Relaxed structures from a DFT study of one Au atom on free-standing monolayer h-BN with a Stone-Wales defect

They can include metastable forms and reference structures, such as a clean host or a free molecule. Learned potentials proposed many of the starting structures, and made any amorphous part.

A slab (AuB36N36, net moment 1 μB), relaxed in r2SCAN+rVV10:
73
Lattice="14.9964 0 0 -7.4982 12.9873 0 0 0 14" pbc="T T F"
N 1.974 1.951 5.333
N 3.193 4.045 5.345
N 0.67 4.09 5.285
B 1.931 4.776 5.348
B 3.22 2.611 5.407
B 0.743 2.684 5.372
N 1.894 6.195 5.527
B -0.594 4.726 5.56
B 4.435 4.719 5.565
N 4.403 1.831 5.665
N -0.36 1.859 5.726
N 5.675 3.967 5.69
N 4.402 6.144 5.706
N -0.625 6.17 5.661
B 0.625 6.894 5.664
B 3.144 6.874 5.718
B 1.769 0.638 5.836
B 5.671 2.525 5.752
N -1.783 3.913 5.773
B -1.876 6.878 5.847
B 4.294 0.401 5.893
N 6.912 1.798 5.93
B 13.28 2.437 5.919
N 8.184 3.934 5.945
B 11.949 4.645 5.906
B 6.928 4.662 5.857
N -3.093 6.109 5.923
B 5.644 6.817 5.94
N -1.91 8.328 5.946
N 0.601 8.325 5.852
B -0.658 9.046 5.95
B 6.859 0.361 6.025
B 8.188 2.493 5.992
N 10.708 3.911 6.005
B 9.443 4.641 5.999
N 6.907 6.099 5.955
N 9.415 6.089 6.046
B 10.647 6.836 6.04
N 3.108 8.287 5.96
B 1.856 9.021 5.992
N -0.675 10.488 6.049
N -4.54 12.721 6.02
N -1.936 12.659 6.015
N 0.295 0.604 6.083
N 9.451 1.77 6.116
B 10.738 2.461 6.1
B 8.156 6.804 6.098
N -4.392 8.294 6.127
B -3.168 9.055 6.073
N -3.216 10.517 6.112
B -1.942 11.215 6.062
B 0.594 11.186 6.119
N 0.624 12.626 6.138
B 9.411 0.33 6.203
N 12.023 1.724 6.184
N 5.604 8.225 6.182
B 4.35 8.954 6.207
N 1.846 10.454 6.162
B -4.496 11.253 6.214
N 8.125 8.234 6.289
B 9.347 9.004 6.294
B 3.104 11.143 6.34
B 11.97 0.28 6.446
B 6.846 8.893 6.41
N -5.705 10.465 6.448
N 3.167 12.59 6.363
N 4.317 10.367 6.452
B 5.55 11.021 6.709
N 6.794 10.269 6.76
N 5.645 12.457 6.776
B 7.092 12.657 6.833
B 8.008 11.025 6.876
Au -6.9 12.223 8.715

A slab (AuB36N36, net moment 1 μB), relaxed in r2SCAN+rVV10:
73
Lattice="14.9964 0 0 -7.4982 12.9873 0 0 0 14" pbc="T T F"
Au -6.907 12.212 5.282
B 8.007 11.023 7.126
N 6.793 10.268 7.249
N 5.644 12.457 7.226
B 7.091 12.657 7.162
B 5.55 11.021 7.3
B 11.97 0.28 7.557
B 6.846 8.893 7.603
N 4.318 10.367 7.562
N -5.704 10.465 7.552
N 3.167 12.59 7.643
N 8.125 8.234 7.719
B 9.348 9.003 7.709
B 3.105 11.143 7.672
B 9.411 0.331 7.803
N 12.022 1.724 7.816
N 5.604 8.226 7.836
B 4.35 8.954 7.811
B -4.496 11.253 7.786
N 0.296 0.605 7.911
N 9.451 1.77 7.888
B 10.738 2.461 7.902
B 8.156 6.805 7.912
N -4.391 8.294 7.875
B -3.168 9.055 7.93
N -3.216 10.517 7.889
N 1.846 10.455 7.851
B -1.942 11.215 7.942
B 0.595 11.186 7.89
N 0.624 12.627 7.869
B 6.859 0.362 7.98
B 8.188 2.494 8.014
N 10.708 3.911 7.998
B 9.443 4.641 8.006
N 9.415 6.09 7.96
B 10.647 6.836 7.963
B 1.856 9.022 8.024
N -0.675 10.488 7.959
N -4.54 12.722 7.978
N -1.936 12.659 7.988
B 4.294 0.401 8.109
N 6.912 1.798 8.076
B 13.281 2.437 8.079
N 8.184 3.934 8.063
B 11.949 4.645 8.096
N -3.093 6.109 8.079
N 6.907 6.099 8.059
B 5.645 6.817 8.077
N -1.909 8.328 8.059
N 3.109 8.288 8.059
B -0.657 9.046 8.059
B 1.768 0.638 8.161
N -1.782 3.913 8.228
B 6.928 4.663 8.155
B -1.875 6.878 8.157
N 0.602 8.325 8.16
N 4.404 1.831 8.341
N -0.36 1.859 8.271
B 5.671 2.525 8.256
N 5.675 3.967 8.322
N 4.403 6.145 8.313
N -0.625 6.17 8.346
B 0.625 6.894 8.347
B 3.144 6.874 8.3
B -0.594 4.726 8.443
B 4.436 4.719 8.449
N 1.894 6.195 8.487
B 3.22 2.611 8.598
B 0.743 2.683 8.628
N 1.973 1.95 8.667
N 3.193 4.044 8.665
N 0.67 4.089 8.718
B 1.931 4.775 8.662

A slab (AuB36N36, net moment 1 μB), relaxed in r2SCAN+rVV10:
73
Lattice="14.9964 0 0 -7.4982 12.9873 0 0 0 14" pbc="T T F"
B 1.873 0.38 5.816
B 4.359 0.372 5.771
B 6.856 0.371 5.766
B 9.353 0.371 5.768
B 11.849 0.372 5.775
B 14.337 0.38 5.819
N -0.645 1.817 5.781
N 1.858 1.817 5.777
N 4.356 1.814 5.77
N 6.855 1.814 5.766
N 9.354 1.814 5.768
N 11.853 1.814 5.774
B 0.606 2.538 5.78
B 3.109 2.538 5.771
B 5.606 2.536 5.768
B 8.105 2.536 5.767
B 10.603 2.536 5.771
B 13.1 2.538 5.775
N -1.894 3.979 5.768
N 0.606 3.978 5.77
N 3.106 3.979 5.765
N 5.605 3.978 5.765
N 8.104 3.978 5.766
N 10.604 3.978 5.768
B -0.644 4.7 5.769
B 1.856 4.7 5.768
B 4.356 4.7 5.765
B 6.855 4.7 5.766
B 9.354 4.7 5.767
B 11.853 4.7 5.768
N -3.143 6.143 5.765
N -0.643 6.143 5.766
N 1.856 6.143 5.765
N 4.355 6.143 5.764
N 6.855 6.142 5.765
N 9.354 6.142 5.766
B -1.893 6.864 5.766
B 0.606 6.864 5.766
B 3.106 6.864 5.765
B 5.605 6.863 5.765
B 8.104 6.863 5.767
B 10.604 6.863 5.766
N -4.392 8.306 5.765
N -1.893 8.307 5.765
N 0.606 8.307 5.765
N 3.106 8.307 5.765
N 5.604 8.306 5.765
N 8.104 8.306 5.77
B -3.142 9.028 5.767
B -0.643 9.029 5.766
B 1.856 9.029 5.766
B 4.355 9.028 5.768
B 6.854 9.025 5.771
B 9.355 9.025 5.77
N -5.64 10.469 5.775
N -3.143 10.472 5.768
N -0.643 10.472 5.765
N 1.856 10.472 5.766
N 4.355 10.472 5.77
N 6.853 10.469 5.777
B -4.39 11.192 5.777
B -1.892 11.193 5.767
B 0.606 11.193 5.766
B 3.105 11.193 5.769
B 5.603 11.192 5.78
B 8.105 11.174 5.816
N -6.892 12.636 5.844
N -4.389 12.636 5.775
N -1.892 12.636 5.765
N 0.606 12.636 5.766
N 3.104 12.636 5.768
N 5.601 12.636 5.781
Au -6.879 12.629 8.236

A slab (AuB36N36, net moment 1 μB), relaxed in r2SCAN+rVV10:
73
Lattice="14.9964 0 0 -7.4982 12.9873 0 0 0 14" pbc="T T F"
Au -6.911 12.64 5.761
B 1.873 0.38 8.182
B 4.36 0.372 8.226
B 6.856 0.371 8.235
B 9.353 0.371 8.238
B 11.85 0.372 8.23
B 14.337 0.381 8.182
N -0.645 1.817 8.221
N 1.858 1.817 8.221
N 4.357 1.815 8.228
N 6.855 1.814 8.236
N 9.354 1.814 8.238
N 11.853 1.815 8.231
B 0.607 2.538 8.22
B 3.109 2.538 8.226
B 5.606 2.536 8.232
B 8.105 2.536 8.237
B 10.603 2.536 8.235
B 13.101 2.538 8.228
N -1.894 3.98 8.234
N 0.607 3.979 8.23
N 3.107 3.98 8.233
N 5.606 3.979 8.235
N 8.105 3.979 8.237
N 10.604 3.979 8.237
B -0.643 4.701 8.232
B 1.857 4.701 8.232
B 4.357 4.701 8.235
B 6.855 4.7 8.236
B 9.354 4.7 8.237
B 11.853 4.701 8.235
N -3.143 6.143 8.236
N -0.643 6.143 8.235
N 1.856 6.143 8.235
N 4.356 6.143 8.237
N 6.855 6.143 8.237
N 9.355 6.143 8.237
B -1.893 6.865 8.235
B 0.607 6.865 8.235
B 3.106 6.865 8.237
B 5.605 6.864 8.237
B 8.105 6.863 8.234
B 10.604 6.864 8.235
N -4.392 8.306 8.235
N -1.893 8.308 8.235
N 0.607 8.308 8.237
N 3.106 8.308 8.238
N 5.605 8.306 8.238
N 8.105 8.307 8.231
B -3.142 9.029 8.232
B -0.643 9.029 8.235
B 1.856 9.029 8.237
B 4.355 9.028 8.236
B 6.854 9.025 8.231
B 9.356 9.025 8.229
N -5.64 10.469 8.222
N -3.142 10.472 8.231
N -0.643 10.472 8.236
N 1.856 10.472 8.239
N 4.356 10.472 8.235
N 6.853 10.469 8.226
B -4.39 11.192 8.22
B -1.892 11.194 8.232
B 0.606 11.194 8.237
B 3.105 11.194 8.237
B 5.604 11.192 8.224
B 8.105 11.174 8.185
N -6.891 12.637 8.157
N -4.389 12.636 8.22
N -1.892 12.637 8.234
N 0.607 12.637 8.238
N 3.105 12.637 8.238
N 5.602 12.636 8.224

A slab (AuB36N36, net moment 1 μB), relaxed in r2SCAN+rVV10:
73
Lattice="14.9964 0 0 -7.4982 12.9873 0 0 0 14" pbc="T T F"
Au -0.646 1.815 5.764
B 1.858 0.37 8.217
B 4.356 0.371 8.228
B 6.855 0.371 8.233
B 9.354 0.371 8.234
B 11.852 0.369 8.223
B 14.353 0.352 8.182
N -0.643 1.814 8.156
N 1.86 1.814 8.219
N 4.357 1.814 8.23
N 6.855 1.814 8.234
N 9.353 1.814 8.236
N 11.85 1.814 8.225
B 0.623 2.545 8.182
B 3.11 2.537 8.225
B 5.606 2.536 8.232
B 8.104 2.536 8.235
B 10.6 2.537 8.231
B 13.087 2.545 8.185
N -1.895 3.982 8.225
N 0.608 3.982 8.222
N 3.107 3.979 8.227
N 5.606 3.978 8.233
N 8.104 3.979 8.236
N 10.603 3.979 8.232
B -0.643 4.702 8.222
B 1.859 4.703 8.227
B 4.357 4.701 8.23
B 6.855 4.7 8.234
B 9.353 4.701 8.234
B 11.851 4.703 8.231
N -3.143 6.144 8.236
N -0.643 6.143 8.232
N 1.857 6.144 8.234
N 4.356 6.143 8.233
N 6.855 6.143 8.234
N 9.354 6.143 8.235
B -1.893 6.865 8.233
B 0.607 6.865 8.232
B 3.107 6.865 8.234
B 5.606 6.864 8.233
B 8.104 6.864 8.234
B 10.603 6.865 8.235
N -4.392 8.307 8.234
N -1.893 8.308 8.234
N 0.606 8.308 8.234
N 3.106 8.307 8.235
N 5.605 8.307 8.234
N 8.105 8.307 8.233
B -3.143 9.029 8.232
B -0.643 9.029 8.233
B 1.856 9.029 8.234
B 4.356 9.028 8.234
B 6.855 9.028 8.23
B 9.355 9.028 8.232
N -5.641 10.471 8.23
N -3.143 10.472 8.231
N -0.643 10.472 8.233
N 1.856 10.472 8.235
N 4.355 10.471 8.234
N 6.855 10.471 8.227
B -4.392 11.193 8.228
B -1.893 11.193 8.231
B 0.606 11.193 8.233
B 3.106 11.193 8.233
B 5.604 11.189 8.227
B 8.106 11.189 8.225
N -6.89 12.633 8.219
N -4.392 12.636 8.225
N -1.893 12.636 8.231
N 0.606 12.636 8.234
N 3.106 12.636 8.232
N 5.603 12.633 8.222

A slab (AuB36N36, net moment 1 μB), relaxed in r2SCAN+rVV10:
73
Lattice="14.9964 0 0 -7.4982 12.9873 0 0 0 14" pbc="T T F"
Au -0.782 2.584 5.551
N 6.777 10.253 6.802
B 5.536 11.01 6.915
B 6.822 8.858 7.019
N 4.283 10.357 7.027
B 7.919 11.065 7.089
N 5.668 12.439 7.094
N 5.567 8.185 7.162
N 8.104 8.218 7.211
B 4.316 8.929 7.191
B 3.083 11.139 7.244
B 11.969 0.27 7.346
B 9.314 9.006 7.332
N -5.759 10.478 7.328
B 7.109 12.534 7.289
N 3.159 12.584 7.34
B 8.136 6.79 7.412
N 1.819 10.454 7.404
B 9.4 0.325 7.513
N 6.883 6.083 7.517
N 9.395 6.084 7.541
B 5.615 6.794 7.476
N -4.424 8.299 7.52
N 3.076 8.272 7.473
B 1.829 9.017 7.526
B 0.57 11.187 7.527
N 12.003 1.713 7.605
N 9.438 1.763 7.621
B 10.724 2.456 7.641
B 9.427 4.638 7.635
B 10.621 6.84 7.595
B -3.204 9.063 7.619
N -3.254 10.526 7.628
N -0.704 10.494 7.614
B -4.544 11.259 7.591
N 0.607 12.626 7.565
B 6.843 0.36 7.707
B 8.175 2.489 7.706
B 13.27 2.462 7.745
N 8.169 3.93 7.688
N 10.692 3.911 7.687
B 6.91 4.658 7.712
N -1.941 8.339 7.726
N 0.576 8.33 7.725
B -0.686 9.052 7.688
B -1.973 11.22 7.663
N -1.957 12.662 7.744
N 0.286 0.607 7.83
N 6.899 1.796 7.79
B 11.926 4.658 7.797
N -3.12 6.12 7.758
N 4.377 6.138 7.769
B -1.903 6.89 7.828
B 3.12 6.871 7.768
N -4.565 12.725 7.828
B 4.277 0.405 7.901
B 5.66 2.529 7.946
N 5.659 3.972 7.923
B 0.605 6.907 7.943
B 1.762 0.65 8.03
N -0.344 1.886 8.017
N -1.804 3.94 7.964
B 4.421 4.73 8.015
N -0.647 6.19 8.012
N 4.395 1.841 8.089
B -0.612 4.754 8.144
N 1.88 6.212 8.052
B 3.221 2.642 8.326
N 3.187 4.074 8.313
B 1.925 4.807 8.302
N 1.977 1.991 8.449
B 0.757 2.732 8.362
N 0.662 4.13 8.423

A slab (AuB36N36, net moment 1 μB), relaxed in r2SCAN+rVV10:
73
Lattice="14.9964 0 0 -7.4982 12.9873 0 0 0 14" pbc="T T F"
Au -1.854 3.953 5.768
B 1.89 0.333 8.226
B 4.389 0.334 8.221
B 6.888 0.334 8.221
B 9.388 0.333 8.226
B 11.886 0.33 8.228
B 14.388 0.33 8.228
N -0.608 1.774 8.226
N 1.89 1.777 8.226
N 4.389 1.777 8.221
N 6.889 1.777 8.219
N 9.388 1.777 8.223
N 11.886 1.774 8.225
B 0.642 2.497 8.222
B 3.14 2.498 8.223
B 5.639 2.498 8.218
B 8.137 2.498 8.22
B 10.636 2.497 8.219
B 13.137 2.479 8.188
N -1.859 3.941 8.16
N 0.644 3.941 8.225
N 3.141 3.941 8.226
N 5.639 3.941 8.219
N 8.137 3.941 8.221
N 10.634 3.941 8.22
B -0.593 4.672 8.187
B 1.894 4.664 8.225
B 4.39 4.663 8.221
B 6.888 4.663 8.218
B 9.384 4.664 8.22
B 11.871 4.673 8.185
N -3.111 6.109 8.223
N -0.608 6.109 8.226
N 1.891 6.106 8.227
N 4.39 6.106 8.222
N 6.888 6.106 8.219
N 9.387 6.107 8.22
B -1.859 6.83 8.222
B 0.643 6.83 8.228
B 3.141 6.828 8.225
B 5.639 6.828 8.221
B 8.137 6.828 8.219
B 10.635 6.83 8.223
N -4.359 8.272 8.227
N -1.859 8.271 8.228
N 0.641 8.271 8.232
N 3.14 8.271 8.228
N 5.639 8.27 8.223
N 8.138 8.271 8.223
B -3.11 8.993 8.226
B -0.609 8.993 8.229
B 1.891 8.992 8.23
B 4.389 8.992 8.227
B 6.888 8.992 8.224
B 9.387 8.993 8.224
N -5.609 10.435 8.226
N -3.109 10.435 8.225
N -0.61 10.435 8.227
N 1.89 10.435 8.23
N 4.389 10.435 8.23
N 6.889 10.435 8.227
B -4.359 11.156 8.224
B -1.859 11.157 8.223
B 0.64 11.156 8.227
B 3.139 11.155 8.23
B 5.639 11.155 8.228
B 8.138 11.155 8.227
N -6.858 12.598 8.23
N -4.359 12.599 8.224
N -1.859 12.6 8.221
N 0.64 12.599 8.225
N 3.139 12.598 8.231
N 5.639 12.598 8.229
